Relaxed structures: amorphous Zn66Si19W15 oxide

A learned potential made each cell by melting and quenching, and DFT then relaxed it at 0 K.

A cell of the glass, with its volume free (O61Si8W6Zn27), relaxed in r2SCAN+rVV10:
102
Lattice="10.8798 0 0 0 10.8798 0 0 0 10.8798" pbc="T T T"
O 3.846 10.626 0.031
O 0.672 0.704 0.211
O 9.987 7.755 0.249
Si 0.88 4.993 0.311
O 7.113 5.031 0.343
Zn 8.764 6.252 0.401
Zn 2.174 0.039 1
O 0.989 3.583 1.134
O 4.205 8.13 1.08
O 1.126 6.309 1.245
Zn 10.036 0.839 1.329
O 4.309 5.179 1.279
O 7.355 7.632 1.306
Zn 5.964 6.245 1.432
O 1.497 9.039 1.426
O 5.566 2.144 1.481
Zn 2.957 6.571 1.65
W 10.814 8.283 1.72
O 8.37 1.577 1.901
O 9.705 9.708 2.183
O 6.552 10.479 2.157
Zn 4.554 3.641 2.517
O 2.851 2.382 2.566
Si 1.258 2.956 2.58
Zn 7.787 8.982 2.605
W 6.798 1.299 2.661
O 0.376 1.606 2.816
Zn 3.86 8.991 2.836
O 2.947 10.7 2.779
O 10.756 7.384 3.295
O 6.816 3.339 3.435
O 6.19 6.106 3.405
O 2.974 7.341 3.466
Si 3.365 1.147 3.581
O 1.202 4.104 3.698
O 8.962 5.276 3.79
O 4.932 1.362 3.855
Zn 10.863 5.506 4.121
Zn 0.668 0.375 4.25
W 7.271 4.897 4.193
O 4.112 4.227 4.318
O 7.312 0.983 4.439
Zn 4.106 6.081 4.384
O 4.83 9.414 4.413
Zn 1.516 7.996 4.545
O 7.505 8.722 4.561
O 2.554 1.287 4.979
Zn 2.666 3.506 5.316
O 1.053 9.687 5.264
O 10.063 0.987 5.369
Zn 5.661 1.258 5.645
O 0.969 6.413 5.598
W 6.012 8.731 5.577
Zn 8.346 0.096 5.74
O 4.989 7.145 5.666
O 6.897 4.952 5.919
O 0.932 3.094 6.073
O 9.161 3.534 6.188
O 6.047 10.4 6.522
Zn 2.352 0.063 6.649
W 10.378 2.31 6.665
O 9.624 7.428 6.688
Zn 10.713 9.636 6.83
O 5.617 2.566 7.035
Si 0.164 6.776 6.972
Zn 7.374 3.359 7.139
O 3.227 3.647 7.312
O 6.502 8.003 7.28
O 3.316 9.284 7.331
O 8.844 9.96 7.302
O 8.312 1.463 7.434
O 0.583 0.511 7.52
Zn 5.124 6.589 7.597
O 0.979 8.063 7.73
O 3.729 0.986 7.76
Si 4.236 2.528 7.935
O 0.231 5.481 7.922
O 3.174 6.645 7.911
Zn 8.325 7.981 7.95
Zn 2.093 4.949 8.143
Si 2.573 8.122 8.182
Zn 4.907 10.276 8.173
O 10.595 2.716 8.487
W 8.075 0.215 8.848
O 7.872 4.19 8.793
Zn 9.79 4.424 8.917
O 5.449 5.402 9.111
O 6.35 0.571 9.31
Zn 0.386 1.071 9.338
O 7.767 6.724 9.438
O 8.173 9.38 9.516
O 4.419 2.788 9.552
Si 6.994 5.276 9.61
O 5.25 8.85 9.609
O 2.658 8.5 9.779
O 9.129 0.96 10.031
O 2.092 4.881 10.095
Zn 4.045 4.561 10.311
Zn 6.9 8.32 10.451
Si 3.978 9.019 10.602
Zn 5.048 1.315 10.665
O 10.221 5.044 10.681

A cell of the glass, with its volume free (O61Si8W6Zn27), relaxed in r2SCAN+rVV10:
102
Lattice="10.7613 0 0 0 10.7613 0 0 0 10.7613" pbc="T T T"
Zn 7.946 4.125 0.129
Zn 3.605 9.475 0.176
O 5.068 0.024 0.298
Zn 3.11 4.549 0.29
O 3.3 2.677 0.432
O 1.997 8.259 0.391
O 10.064 4.65 0.827
Zn 0.137 8.569 0.802
O 7.455 9.799 0.822
Si 2.358 1.435 0.904
Zn 5.946 5.814 0.955
O 0.781 1.8 1.067
Si 7.601 8.199 1.092
O 9.195 0.864 1.224
Si 6.312 0.12 1.326
O 9.135 7.697 1.331
O 6.634 1.717 1.351
O 4.145 5.658 1.558
Zn 2.887 7.18 1.732
Zn 0.438 3.506 1.903
O 7.379 4.786 1.929
O 4.114 8.602 2.223
O 2.908 1.076 2.428
Zn 8.875 5.987 2.411
O 6.686 7.851 2.429
O 0.44 9.895 2.456
W 10.196 0.648 2.677
O 1.959 4.566 2.656
Zn 6.73 3.048 2.816
O 5.952 10.379 2.839
O 1.175 7.095 2.864
Si 5.484 8.813 3.022
O 4.746 2.903 3.308
Zn 3.871 4.651 3.287
O 10.305 4.966 3.406
O 10.712 2.213 3.467
Si 1.037 5.604 3.495
Si 3.586 1.808 3.737
O 8.939 0.197 3.819
Zn 0.889 8.688 3.954
O 8.883 7.138 4.098
O 7.719 3.064 4.502
O 5.527 8.604 4.628
O 2.566 2.688 4.694
Zn 9.572 3.725 4.679
O 4.052 0.665 4.804
O 4.095 5.868 4.825
O 1.518 5.716 5.053
O 2.483 8.362 5.247
O 0.897 10.58 5.178
Zn 5.704 6.868 5.425
Zn 8.48 1.248 5.497
Zn 5.489 10.353 5.495
Zn 1.002 1.905 5.614
O 10.516 8.277 5.626
W 9.005 6.857 5.848
O 7.313 6.029 5.886
Zn 6.89 3.977 5.995
W 2.79 6.758 5.965
O 9.997 2.455 6.073
O 9.869 5.374 6.14
Zn 2.764 10.422 6.077
O 6.878 0.518 6.342
Si 10.757 9.776 6.301
Zn 3.667 2.502 6.486
O 9.341 10.445 6.605
O 5.017 3.793 6.713
O 4.419 7.311 6.894
O 2.294 1.372 7.11
O 4.302 9.903 7.131
Zn 7.696 9.758 7.41
O 8.783 7.833 7.516
O 2.018 6.658 7.551
O 7.586 3.302 7.677
O 0.883 9.633 7.678
Zn 9.496 3.198 7.809
Zn 6.69 1.581 7.937
Si 4.745 8.576 7.955
O 6.355 8.597 8.127
O 6.183 5.718 8.244
W 5.291 4.239 8.609
Zn 1.677 0.542 8.734
O 0.135 4.179 8.671
Zn 10.208 8.731 8.683
O 10.594 1.332 8.818
O 5.15 2.267 8.797
Zn 7.453 7.001 8.899
O 7.905 0.329 8.997
O 3.691 4.804 9.074
O 3.9 8.299 9.298
O 0.044 7.173 9.534
Zn 2.233 7.2 9.479
O 8.717 5.572 9.618
W 10.552 5.378 9.941
W 9.326 0.862 9.981
O 8.756 2.563 10.195
O 10.046 9.87 10.27
O 5.989 4.115 10.395
O 2.399 0.286 10.509
O 1.572 5.54 10.591
Zn 5.12 2.051 10.733
O 6.842 7.287 10.745

A cell of the glass, with its volume free (O58Si7W6Zn26), relaxed in r2SCAN+rVV10:
97
Lattice="10.8912 0 0 0 10.8912 0 0 0 10.8912" pbc="T T T"
O 6.536 7.639 0.012
O 0.657 2.738 0.125
O 1.245 10.784 0.118
Zn 10.522 7.21 0.319
O 3.587 2.555 0.372
Zn 8.103 8.564 0.529
W 4.1 4.255 0.552
Zn 2.16 9.031 0.592
Zn 10.287 10.507 0.648
Zn 1.998 1.524 0.998
O 8.749 3.788 1.034
O 0.707 5.755 1.046
O 7.027 1.157 1.263
O 9.838 8.738 1.346
O 5.655 4.507 1.4
Zn 6.13 6.692 1.615
Zn 10.391 2.981 1.67
O 10.076 1.063 1.91
O 2.862 4.572 1.889
Zn 7.374 4.189 2.358
Si 1.394 5.186 2.406
O 7.803 6.091 2.498
O 1.966 8.911 2.486
Si 7.054 1.071 2.884
O 2.097 1.393 2.856
O 4.917 7.241 2.895
O 0.521 3.949 3
Zn 0.007 8.546 3.004
Zn 3.147 7.583 3.338
O 5.673 0.391 3.39
Si 9.886 0.536 3.449
O 7.249 2.603 3.442
O 8.28 0.16 3.493
O 1.825 6.178 3.613
O 10.172 6.904 3.643
Zn 2.168 10.545 3.597
Si 8.624 6.441 3.904
O 0.019 10.262 3.88
Zn 1.284 2.519 4.133
Zn 6.079 7.592 4.346
O 10.188 1.844 4.38
Zn 8.713 3.094 4.618
O 8.661 5.003 4.686
O 7.885 7.605 4.721
Si 5.163 10.816 4.873
O 3.576 0.278 5.012
Zn 0.57 6.579 5.123
O 5.277 9.211 5.11
O 2.719 8.332 5.221
O 4.987 6.713 5.891
O 6.189 0.549 5.989
O 1.486 2.3 6.06
O 0.301 5.179 6.328
O 10.649 8.086 6.385
W 3.989 8.028 6.474
O 9.589 10.794 6.461
Zn 2.682 0.871 6.603
Zn 10.524 1.741 6.553
O 8.926 2.85 6.569
Zn 9.376 4.782 6.587
Zn 7.387 1.803 6.918
Zn 1.647 4.097 6.971
O 3.56 4.333 6.963
O 6.232 3.387 7.124
Zn 6.565 9.929 7.236
W 9.662 9.23 7.292
O 8.251 5.913 7.596
O 4.776 9.344 7.611
O 2.934 7.291 7.742
O 7.961 8.621 7.764
W 4.67 3.36 7.926
O 4.047 1.67 7.977
O 2.254 10.486 8.011
O 7.373 0.51 8.418
O 0.187 1.951 8.527
O 5.837 6.958 8.556
Zn 1.939 8.66 8.72
O 10.566 9.614 8.77
O 1.456 4.281 9.008
W 7.561 6.698 8.993
Zn 4.01 10.563 9.018
Zn 0.905 0.325 9.179
Si 0.318 3.235 9.525
O 9.758 4.014 9.495
O 4.888 3.966 9.607
O 7.545 2.559 9.933
O 8.997 7.392 9.941
O 7.437 5.143 10.031
Zn 4.695 7.592 10.005
Zn 1.763 5.887 10.053
O 5.468 0.205 10.208
O 1.183 7.699 10.176
O 3.52 9.035 10.154
W 7.138 0.755 10.263
Si 8.397 3.878 10.362
O 3.649 5.892 10.651
O 8.394 10.388 10.651

A cell of the glass, with its volume free (O61Si8W6Zn27), relaxed in r2SCAN+rVV10:
102
Lattice="10.926 0 0 0 10.926 0 0 0 10.926" pbc="T T T"
O 7.265 2.774 0.139
O 2.221 4.675 0.075
Zn 5.16 2.079 0.314
Zn 5.33 10.057 0.378
Zn 9.04 6.049 0.646
Zn 3.524 7.771 0.622
O 6.856 8.774 0.556
O 10.787 5.109 0.718
O 1.189 10.491 0.703
Zn 1.53 1.494 0.784
Si 6.879 4.155 0.863
Zn 7.897 0.427 1.054
O 3.412 1.67 1.325
O 1.839 7.275 1.31
O 9.392 1.552 1.625
O 5.441 4.02 1.608
O 5.984 0.747 1.72
O 8.149 4.535 1.897
W 1.248 5.69 1.855
O 4.22 9.147 1.876
Si 7.615 8.505 1.977
O 8.75 7.374 2.065
O 0.949 2.282 2.485
O 8.172 9.94 2.455
Zn 4.07 0.371 2.616
O 2.579 4.804 2.656
Zn 2.776 2.904 2.782
Si 10.36 1.875 2.884
O 6.386 7.967 2.977
O 0.232 6.115 3.24
Si 4.998 8.812 3.27
Zn 6.797 1.122 3.455
Si 8.358 4.003 3.459
Zn 5.368 4.123 3.515
O 9.736 3.188 3.64
O 7.062 3.057 3.75
O 10.464 0.564 3.867
Zn 9.48 6.866 3.873
O 5.254 10.247 3.937
O 2.859 0.646 4.219
O 4.269 7.738 4.25
Zn 9.024 10.165 4.205
O 4.058 2.868 4.316
O 1.885 8.834 4.252
O 8.328 5.366 4.364
Zn 1.153 10.641 4.449
O 9.853 8.505 4.836
O 7.634 0.365 5.003
Zn 6.214 7.036 4.979
O 5.6 5.27 5.076
O 2.689 5.903 5.38
W 2.665 7.713 5.415
W 3.587 1.629 5.683
O 6.958 8.485 5.773
Zn 6.137 10.2 5.829
Zn 7.248 4.723 6.031
O 8.367 3.145 6.185
Si 10.634 8.663 6.274
O 0.37 10.155 6.264
O 4.597 0.353 6.376
Zn 4.249 4.919 6.414
O 0.928 7.532 6.376
O 2.021 1.773 6.456
O 0.279 4.268 6.455
Zn 8.267 1.182 6.6
O 3.554 8.352 6.821
O 4.536 2.946 6.905
Zn 1.573 5.568 7.238
W 9.737 3.757 7.301
O 8.816 5.377 7.282
Zn 0.602 0.798 7.4
O 9.948 1.811 7.429
O 9.639 8.406 7.515
Zn 7.694 8.552 7.581
O 6.254 4.569 7.819
O 7.306 10.544 7.758
O 3.411 5.637 7.995
O 6.736 2.002 8.244
Si 5.566 3.147 8.213
Zn 4.481 7.28 8.296
O 6.394 7.432 8.455
O 1.791 3.381 8.655
Zn 7.595 5.732 8.805
O 1.655 0.284 8.913
O 0.518 5.707 8.928
Zn 10.318 7.31 9
Si 6.977 0.562 9.059
O 9.752 3.768 9.191
O 0.858 8.48 9.542
O 4.757 3.239 9.619
O 5.613 0.361 9.904
W 0.83 4.112 9.89
Zn 3.886 4.958 9.889
O 8.75 6.921 9.916
O 8.281 0.558 10.049
W 1.787 9.877 10.066
O 4.47 6.759 10.32
O 3.521 9.395 10.262
Zn 6.423 7.253 10.418
Zn 9.184 2.297 10.597
O 0.273 2.492 10.668
O 6.931 5.38 10.751

A cell of the glass, with its volume free (O61Si8W6Zn27), relaxed in r2SCAN+rVV10:
102
Lattice="10.8395 0 0 0 10.8395 0 0 0 10.8395" pbc="T T T"
Zn 9.639 3.132 0.086
W 0.078 7.144 0.064
O 4.773 7.138 0.137
O 3.397 9.693 0.235
O 6.332 1.213 0.337
O 7.591 6.483 0.643
Zn 1.808 4.363 0.84
O 10.055 8.431 0.884
O 9.606 1.401 1.115
Zn 7.795 8.377 1.061
O 5.455 4.787 1.179
O 6.025 9.513 1.216
O 0.714 6.044 1.338
O 1.656 0.499 1.508
Zn 4.376 8.497 1.546
W 7.259 5.032 1.872
Zn 6.54 1.597 2.239
O 9.152 4.995 2.287
O 2.405 8.224 2.438
O 7.211 3.362 2.548
O 2.062 3.554 2.563
Si 9.59 0.975 2.66
Zn 1.505 9.825 2.736
O 10.293 10.29 2.915
Zn 1.605 1.763 3.014
Zn 10.403 6.265 2.993
O 8.154 8.479 2.992
O 8.079 0.81 3.232
O 6.766 5.987 3.32
O 4.699 7.624 3.318
O 4.978 1.781 3.452
O 10.46 2.055 3.53
O 2.809 5.815 3.573
Si 3.132 7.405 3.651
Si 9.492 9.025 3.721
Zn 9.532 3.777 3.855
Si 1.927 4.504 3.884
O 10.675 7.916 3.899
O 2.68 0.29 3.957
Zn 6.441 8.132 3.968
O 0.382 4.948 4.203
O 5.305 9.961 4.31
W 4.387 0.587 4.621
Zn 6.284 5.101 5.01
Zn 8.005 0.4 5.139
O 8.249 4.552 5.143
O 2.611 7.963 5.098
O 9.06 9.638 5.128
O 2.353 3.635 5.178
Zn 0.754 7.385 5.672
O 6.394 1.056 5.822
O 7.015 8.103 5.87
O 5.04 6.145 6.075
O 5.685 3.585 6.205
O 3.875 1.252 6.273
O 9.612 6.574 6.279
O 9.742 0.902 6.371
Zn 4.01 7.714 6.408
Zn 3.79 3.267 6.458
Si 8.862 5.167 6.518
Zn 1.232 4.3 6.699
Si 6.452 2.31 6.873
Zn 9.829 9.814 6.892
O 10.06 4.073 7.01
O 5.007 9.527 6.983
O 7.991 2.66 7.178
O 1.321 6.154 7.214
O 0.383 8.678 7.273
W 6.663 8.879 7.419
W 9.815 2.207 7.597
O 7.783 5.3 7.724
Zn 5.786 5.583 7.694
O 8.071 9.95 7.738
O 0.769 2.252 7.759
O 2.867 4.029 7.937
Zn 10.523 6.915 7.949
Zn 4.504 0.409 8.088
O 5.751 1.97 8.319
O 3.46 7.66 8.272
Zn 1.956 8.96 8.279
Zn 2.766 5.872 8.582
O 6.542 7.53 8.586
O 2.795 10.624 8.717
O 9.356 1.688 9.246
Zn 1.885 3.026 9.241
O 5.71 10.067 9.401
O 5.616 4.97 9.49
Zn 4.538 8.49 9.63
Zn 7.793 5.642 9.669
O 9.783 6.42 9.66
Zn 6.479 2.824 9.953
O 1.412 7.803 9.975
O 0.582 10.564 10.005
O 2.936 1.828 10.369
O 0.526 3.696 10.437
Zn 9.632 0.081 10.497
O 3.154 5.134 10.512
W 2.256 0.176 10.568
O 8.041 9.947 10.666
O 7.878 3.926 10.765
Si 4.718 5.532 10.764
Si 6.488 10.46 10.803

A cell of the glass, with its volume free (O58Si7W6Zn26), relaxed in r2SCAN+rVV10:
97
Lattice="10.8126 0 0 0 10.8126 0 0 0 10.8126" pbc="T T T"
O 7.951 1.066 0.254
O 9.042 8.616 0.428
Si 1.258 9.634 0.512
O 2.811 10.14 0.499
O 2.802 6.212 0.634
Si 4.418 5.691 0.685
Zn 9.471 6.358 0.673
Zn 7.172 8.165 0.73
O 4.282 4.064 0.844
O 9.862 4.32 0.817
O 7.6 6.251 0.852
Zn 9.144 10.518 0.861
O 0.282 0.045 0.97
Si 3.961 0.275 1.202
Zn 7.681 2.654 1.545
O 1.103 8.454 1.608
O 1.075 3.003 1.72
O 5.144 10.144 1.776
Zn 2.985 3.235 1.989
O 4.977 6.476 1.981
O 0.019 6.158 2.224
Zn 0.971 1.183 2.444
O 3.2 1.15 2.387
O 6.101 2.321 2.517
Zn 6.912 6.057 2.617
O 9.288 2.556 2.685
W 10.128 4.212 2.664
O 8.312 10.54 2.723
Zn 6.467 0.496 2.821
Si 0.361 7.633 2.794
O 7.115 8.197 2.906
O 9.796 8.343 3.278
Zn 5.228 8.854 3.34
O 8.681 5.066 3.359
Si 8.384 9.09 3.513
O 3.538 4.126 3.643
Zn 4.228 5.902 3.744
Zn 5.425 3.348 3.936
O 1.39 7.512 4.024
O 0.23 0.708 4.092
O 0.404 4.108 4.103
O 6.073 5.198 4.147
Zn 9.261 1.162 4.203
Zn 3.773 0.618 4.31
O 3.997 7.716 4.306
O 5.466 10.566 4.391
O 2.559 9.886 4.703
Zn 2.048 3.531 4.754
Si 2.562 8.295 4.852
Zn 7.655 5.097 5.121
O 8.197 9.526 5.053
O 7.781 1.633 5.214
O 2.764 1.871 5.389
Zn 1.364 0.435 5.563
Zn 6.776 0.131 5.751
O 5.351 2.821 5.856
O 8.292 6.701 6.053
O 2.284 7.809 6.382
O 2.768 4.222 6.567
O 8.642 4.324 6.582
Zn 8.222 8.584 6.664
Zn 8.295 2.446 6.855
Zn 2.089 5.962 6.863
O 10.275 1.839 6.969
W 4 2.862 7.014
O 6.61 9.73 7.299
O 1.023 10.475 7.332
O 0.224 5.58 7.388
W 9.279 5.881 7.458
O 3.694 1.221 7.648
O 5.399 7.26 7.703
O 9.439 7.782 7.899
Zn 1.996 8.827 8.042
W 10.782 0.829 8.34
O 7.378 1.772 8.373
W 5.467 8.823 8.412
O 4.699 3.527 8.51
O 3.783 9.524 8.577
O 2.486 6.75 8.673
O 9.51 10.516 8.871
O 8.559 5.482 9.038
Zn 3.146 0.547 9.347
O 1.34 1.391 9.453
O 9.706 2.292 9.549
Zn 9.884 8.621 9.534
O 1.587 4.216 9.749
Si 8.075 2.068 9.773
O 1.011 9.132 9.797
W 1.682 5.944 10.028
O 6.215 8.768 10.019
Zn 6.946 5.301 10.062
O 5.184 5.97 10.137
O 0.064 6.636 10.199
Zn 5.185 2.938 10.329
O 7.183 3.339 10.489
O 4.379 1.215 10.744
Zn 0.33 2.952 10.701
